Relaxed structures from a DFT study of interstitial Au in SiO2 (P3221)

They can include metastable forms and reference structures, such as a clean host or a free molecule. Learned potentials proposed many of the starting structures, and made any amorphous part.

A periodic cell (AuO96Si48, charge +2, net moment 1 μB), relaxed in r2SCAN:
145
Lattice="-12.2978 4.2601 0 -2.4596 -12.7802 0 7.3787 4.2601 10.8319" pbc="T T T"
Si -6.042 -1.957 0.05
Si -8.537 2.269 0.018
Si -6.127 -10.564 0.089
O -9.53 -1.858 0.527
O -11.915 -5.985 0.579
O -7.076 -5.978 0.573
O -2.159 -6.04 0.639
O -11.974 2.495 0.601
O -4.645 -10.31 0.669
O -4.603 -1.695 0.742
O -7.084 2.477 0.711
O -4.634 -6.868 1.032
O -2.094 -10.858 1.121
O -11.99 -2.513 1.146
O -9.5 -6.761 1.183
O -7.062 -2.462 1.207
O -2.118 -2.486 1.194
O -9.523 1.769 1.196
O -4.625 1.705 1.308
Si -6.067 -6.549 1.696
Si -8.577 -2.324 1.733
Si -3.542 -10.7 1.773
Si -10.977 -6.518 1.787
Si -1.148 -6.532 1.798
Si -3.559 -2.221 1.844
Si -11.003 2.006 1.797
Si -6.097 2.014 1.877
O -11.543 -7.901 2.401
O -6.67 -7.898 2.355
O -9.057 -3.688 2.427
O -11.509 0.614 2.429
O -1.451 0.634 2.419
O -1.659 -7.912 2.455
O -4.094 -3.553 2.552
O -6.639 0.615 2.605
O -5.906 -5.457 2.875
O -8.646 -1.15 2.877
O -3.556 -9.637 2.987
O -10.939 -5.425 2.978
O -1.091 -5.403 2.953
O 1.333 -1.128 2.959
O -3.405 -1.037 2.996
O -5.995 3.091 3.076
Si -7.529 -8.459 3.591
Si -2.596 -8.499 3.629
Si -10.007 -4.273 3.606
Si -5.055 -4.314 3.597
Si -0.152 -4.262 3.588
Si -7.788 -0.035 3.587
Si -2.318 0.017 3.584
Si -10.015 4.28 3.579
O -6.119 -3.245 4.215
O -10.929 -3.102 4.219
O -1.077 -3.093 4.215
O 1.362 1.166 4.239
O -8.458 -7.357 4.286
O -3.544 -7.355 4.253
O -8.62 1.098 4.317
O -3.292 1.241 4.264
Au -5.079 0.276 4.512
O -9.077 3.646 4.741
O -4.02 3.753 4.71
O -1.687 -9.126 4.808
O -9.07 -4.857 4.788
O -4.162 -4.874 4.812
O 0.763 -4.869 4.774
O -6.808 -0.788 4.762
O -1.509 -0.583 4.812
Si -3.611 -6.26 5.439
Si 1.28 -6.262 5.398
Si -8.538 -6.227 5.448
Si -6.234 -2.244 5.443
Si -1.116 -2.039 5.43
Si -8.587 2.29 5.437
Si 1.325 2.269 5.421
Si -3.455 2.466 5.44
O -4.778 -1.829 6.03
O -9.552 -1.74 6.04
O -7.059 2.477 5.951
O 2.789 2.501 6.049
O -7.068 -5.979 6.068
O -2.154 -6.016 6.074
O 0.3 -1.874 6.153
O -2.06 2.652 6.151
O -4.593 1.796 6.422
O -2.255 -2.491 6.474
O -4.615 -6.766 6.599
O 0.303 -6.78 6.572
O -7.202 -2.686 6.608
O 0.343 1.739 6.6
O -7.063 6.046 6.626
O 2.796 -2.432 6.673
Si -6.075 2.026 7.15
Si -6.074 -6.509 7.229
Si -1.148 -6.532 7.229
Si -3.676 -2.288 7.183
Si 3.754 1.987 7.24
Si -8.639 -2.283 7.254
Si 1.326 -2.281 7.331
Si -1.078 2.006 7.294
O -6.544 0.598 7.719
O -4.169 -3.668 7.832
O -1.715 0.624 7.82
O 3.226 0.587 7.845
O -4.148 4.871 7.831
O -1.667 -7.914 7.881
O 3.071 -7.876 7.906
O 0.886 -3.681 7.996
O -3.609 -1.121 8.285
O -5.981 3.113 8.316
O -6.013 -5.424 8.426
O -1.069 -5.41 8.388
O 3.872 -5.393 8.358
O 3.761 3.066 8.447
O 1.336 -1.121 8.454
O -1.005 3.064 8.5
Si -7.465 0.024 8.939
Si -5.072 -4.27 9.041
Si -2.662 -0.006 8.977
Si -5.074 4.267 9.008
Si 2.207 -8.549 9.089
Si -0.15 -4.287 9.082
Si 2.312 0.018 9.054
Si -0.106 4.272 9.082
O 3.924 -3.058 9.548
O -3.628 1.134 9.584
O -5.987 -3.097 9.655
O -1.11 -3.123 9.65
O 1.425 1.198 9.71
O -6.029 5.39 9.658
O -1.07 5.411 9.692
O 1.264 -7.438 9.777
O -6.488 -0.553 10.082
O -1.75 -0.635 10.149
O -4.112 -4.864 10.199
O 3.259 -0.6 10.209
O -4.151 3.632 10.166
O 5.675 3.636 10.203
O 0.686 -4.927 10.311
O 0.832 3.708 10.274
Si -1.172 -1.993 10.805
Si 3.787 -2.014 10.777
Si -5.998 -1.926 10.77
Si -3.647 2.228 10.777
Si 6.234 2.257 10.818

A periodic cell (AuO96Si48, charge +1), relaxed in r2SCAN:
145
Lattice="-12.2978 4.2601 0 -2.4596 -12.7802 0 7.3787 4.2601 10.8319" pbc="T T T"
Si -8.549 2.283 0.023
Si -6.163 -10.582 0.103
Si -6.043 -1.941 0.078
O -9.54 -1.848 0.527
O -11.947 -6.018 0.58
O -7.093 -5.967 0.572
O -11.976 2.521 0.637
O -4.69 -10.342 0.712
O -2.18 -6.057 0.655
O -7.092 2.565 0.664
O -4.605 -1.685 0.773
O -4.66 -6.894 1.003
O -2.132 -10.884 1.1
O -11.997 -2.502 1.141
O -2.126 -2.536 1.147
O -9.519 -6.75 1.16
O -7.081 -2.43 1.224
O -9.524 1.762 1.203
O -4.692 1.669 1.279
Si -6.085 -6.569 1.684
Si -8.6 -2.308 1.75
Si -3.564 -10.725 1.794
Si -10.992 -6.53 1.78
Si -1.152 -6.533 1.802
Si -3.538 -2.237 1.85
Si -10.997 2.007 1.815
Si -6.168 1.989 1.849
O -6.707 -7.917 2.323
O -11.534 -7.914 2.414
O -9.074 -3.702 2.398
O -11.515 0.612 2.433
O -6.858 0.625 2.426
O -1.636 -7.917 2.47
O -4.088 -3.59 2.519
O -1.445 0.629 2.477
O -5.895 -5.493 2.87
O -8.713 -1.177 2.921
O -3.543 -9.629 2.978
O -10.957 -5.43 2.964
O -1.098 -5.4 2.953
O -3.315 -1.103 3.003
O 1.355 -1.143 2.991
O -6.029 3.065 3.052
Si -7.542 -8.506 3.569
Si -2.584 -8.509 3.635
Si -10.009 -4.287 3.587
Si -5.054 -4.327 3.576
Si -0.155 -4.264 3.593
Si -7.798 -0.044 3.565
Si -2.333 0.009 3.639
Si -9.988 4.264 3.605
O -6.125 -3.266 4.173
O -10.924 -3.12 4.217
O -1.072 -3.099 4.23
O -8.468 -7.395 4.27
O -3.526 -7.36 4.256
O -3.263 1.235 4.325
O 1.391 1.15 4.268
O -8.604 1.077 4.363
Au -5.104 0.319 4.514
O -6.817 -0.817 4.702
O -4.009 3.73 4.664
O -1.675 -9.14 4.81
O -9.07 -4.89 4.758
O -4.159 -4.881 4.797
O 0.758 -4.886 4.771
O -9.039 3.636 4.757
O -1.489 -0.589 4.854
Si -8.537 -6.259 5.422
Si -3.609 -6.259 5.434
Si 1.281 -6.277 5.393
Si -6.22 -2.236 5.388
Si 1.338 2.264 5.44
Si -1.105 -2.047 5.451
Si -8.54 2.279 5.458
Si -3.442 2.471 5.462
O -7.066 -6.006 6.036
O -4.766 -1.942 6.024
O -9.566 -1.746 6.049
O -7.019 2.493 5.975
O -2.154 -6.009 6.074
O 2.802 2.514 6.063
O -2.003 2.697 6.106
O 0.325 -1.902 6.157
O -7.202 -2.695 6.55
O -2.226 -2.515 6.508
O -4.612 -6.763 6.594
O 0.296 -6.802 6.557
O 0.364 1.747 6.629
O -4.491 1.992 6.601
O -7.056 6.032 6.613
O 2.83 -2.411 6.704
Si -6.079 -6.514 7.211
Si -1.145 -6.529 7.225
Si -8.607 -2.277 7.232
Si -3.672 -2.315 7.177
Si 3.773 1.994 7.247
Si -6.018 2.076 7.178
Si 1.353 -2.275 7.343
Si -1.08 2.034 7.277
O -6.478 0.637 7.748
O -1.735 0.657 7.802
O -4.143 4.869 7.824
O -1.673 -7.901 7.886
O 3.112 -7.856 7.927
O -4.119 -3.688 7.88
O 3.227 0.608 7.867
O 0.921 -3.671 8.024
O 3.923 -5.369 8.315
O -3.618 -1.115 8.254
O -6.034 -5.408 8.39
O -1.044 -5.4 8.372
O 3.806 3.077 8.447
O -6.055 3.164 8.363
O 1.335 -1.101 8.454
O -1.009 3.077 8.5
Si -7.432 0.046 8.924
Si -2.677 0.003 8.949
Si -5.095 -4.267 9.033
Si -5.081 4.285 9.004
Si 2.233 -8.528 9.097
Si -0.134 -4.284 9.088
Si 2.31 0.031 9.07
Si -0.109 4.28 9.088
O 3.929 -3.057 9.536
O -6.019 -3.083 9.621
O -1.104 -3.123 9.645
O -3.638 1.128 9.592
O -5.988 5.454 9.635
O 1.428 1.202 9.746
O -1.072 5.421 9.698
O 1.262 -7.427 9.76
O -1.756 -0.636 10.112
O -6.498 -0.547 10.098
O -4.19 -4.868 10.224
O 3.256 -0.606 10.214
O -4.159 3.639 10.161
O 5.679 3.67 10.238
O 0.683 -4.932 10.322
O 0.842 3.714 10.267
Si -1.183 -1.985 10.789
Si 3.777 -2.026 10.771
Si -6.03 -1.938 10.762
Si -3.653 2.235 10.771
Si 6.242 2.279 10.826

A periodic cell (AuO96Si48, charge -1), relaxed in r2SCAN:
145
Lattice="-12.2978 4.2601 0 -2.4596 -12.7802 0 7.3787 4.2601 10.8319" pbc="T T T"
Si -6.02 -10.51 0.019
Si -8.499 -6.245 0.006
Si -6.062 -2.05 0.046
Si -1.215 -2.079 0.005
Si -13.568 -6.214 0.059
O -12.013 -6.001 0.526
O -4.557 -10.25 0.637
O -2.156 -6.012 0.607
O -12.034 2.405 0.603
O -6.989 2.438 0.637
O -7.089 -5.971 0.744
O -4.615 -1.903 0.729
O -9.562 -1.684 0.655
O -9.558 -6.774 1.104
O -4.626 -6.733 1.143
O -12.005 -2.537 1.111
O -9.519 1.921 1.12
O -2.149 -2.578 1.214
O -7.119 -2.495 1.177
O -4.532 1.74 1.203
O -2.093 -10.672 1.461
Si -11.034 -6.505 1.701
Si -1.156 -6.518 1.777
Si -8.575 -2.231 1.808
Si -10.986 2.029 1.776
Si -6.006 1.955 1.818
Si -3.63 -10.612 1.918
Si -6.046 -6.499 1.87
Si -3.586 -2.325 1.9
O -11.543 -7.895 2.348
O -1.704 -7.874 2.433
O -9.119 -3.612 2.429
O -6.581 -7.899 2.475
O -11.403 0.64 2.481
O -6.547 0.573 2.451
O -1.656 0.741 2.508
O -4.032 -3.678 2.64
O -10.977 -5.397 2.883
O -1.017 -5.354 2.884
O 1.32 -1.087 2.919
O -3.745 -9.467 3.046
O -8.494 -1.115 2.97
O -3.491 -1.11 2.958
O -5.978 3.083 2.969
O -5.923 -5.422 3.065
Si -10.004 4.302 3.537
Si -7.526 -8.536 3.619
Si -2.694 -8.363 3.631
Si -10.063 -4.264 3.568
Si -0.09 -4.261 3.605
Si -7.533 0.009 3.604
Si -2.581 0.039 3.627
Si -4.998 -4.305 3.786
O -8.516 -7.414 4.222
O -3.516 -7.138 4.206
O -10.989 -3.137 4.248
O -1.035 -3.113 4.241
O -8.448 1.196 4.197
O 1.384 1.195 4.184
O -5.988 -3.123 4.303
O -3.561 1.127 4.302
O -1.769 -9.106 4.744
O -9.128 -4.908 4.716
O -9.054 3.683 4.696
O 0.81 -4.898 4.788
O -6.647 -0.614 4.791
O -1.623 -0.6 4.76
O -4.174 3.624 4.809
O -4.145 -4.84 5.039
Si 1.279 2.314 5.34
Si -8.614 -6.284 5.372
Si 1.329 -6.289 5.433
Si -6.068 -1.975 5.433
Si -1.127 -1.994 5.402
Si -8.514 2.317 5.358
Si -3.628 2.256 5.458
Si -3.527 -6.258 5.666
O -1.832 -6.326 5.741
O -7.185 -6.026 6.048
O -9.457 -1.82 5.978
O -4.598 -1.624 5.996
O -7.055 2.542 6.012
O 2.731 2.571 5.998
O 0.324 -1.773 6.063
O -2.172 2.476 6.104
O -4.834 -7.185 6.223
O 2.802 -2.437 6.54
O 0.323 1.738 6.507
O -7.158 6 6.536
O -7.032 -2.473 6.632
O -2.162 -2.459 6.552
O -4.636 1.754 6.62
O 0.461 -6.765 6.7
Si -6.116 -6.722 7.041
Si -1.093 -6.521 7.171
Si -8.522 -2.269 7.22
Si 1.35 -2.254 7.211
Si -3.616 -2.124 7.175
Si -6.119 1.973 7.207
Si -1.099 1.992 7.206
Si 3.694 2.036 7.176
O -3.327 -5.719 7.349
O -6.686 0.582 7.787
O 3.16 0.662 7.827
O -4.305 4.789 7.794
O -1.57 -7.883 7.922
O -9.048 -3.668 7.859
O 0.91 -3.651 7.868
O -4.267 -3.384 7.89
O -1.553 0.605 7.879
O -5.773 -5.568 8.173
O -0.975 -5.363 8.318
Si -4.261 -4.916 8.34
O -3.519 -1.004 8.321
O 3.778 3.147 8.345
O 3.756 -5.397 8.376
O 1.378 -1.153 8.391
O -6.102 3.027 8.435
O -0.967 3.091 8.374
Si 2.28 -8.529 9.012
Si -0.062 -4.251 9.012
Si -7.584 0.004 9.008
Si 2.295 0.007 9.022
Si -2.543 0.05 9.023
Si -5.17 4.205 9.017
Si -0.037 4.221 9.043
Au -6.578 -3.708 9.583
O -0.97 -3.072 9.649
O 3.783 -3.088 9.626
O -3.462 1.225 9.625
O 1.402 -7.365 9.685
O 1.336 1.102 9.705
O -6.111 5.349 9.65
O -1.052 5.23 9.778
O -3.837 -5 9.905
O 0.812 -4.873 10.222
O -1.657 -0.601 10.203
O 3.267 -0.587 10.166
O -6.632 -0.537 10.19
O 0.913 3.611 10.204
O 5.612 3.553 10.188
O -4.192 3.665 10.185
Si 3.759 -1.985 10.809
Si -3.622 2.294 10.818
Si -1.056 6.477 10.797
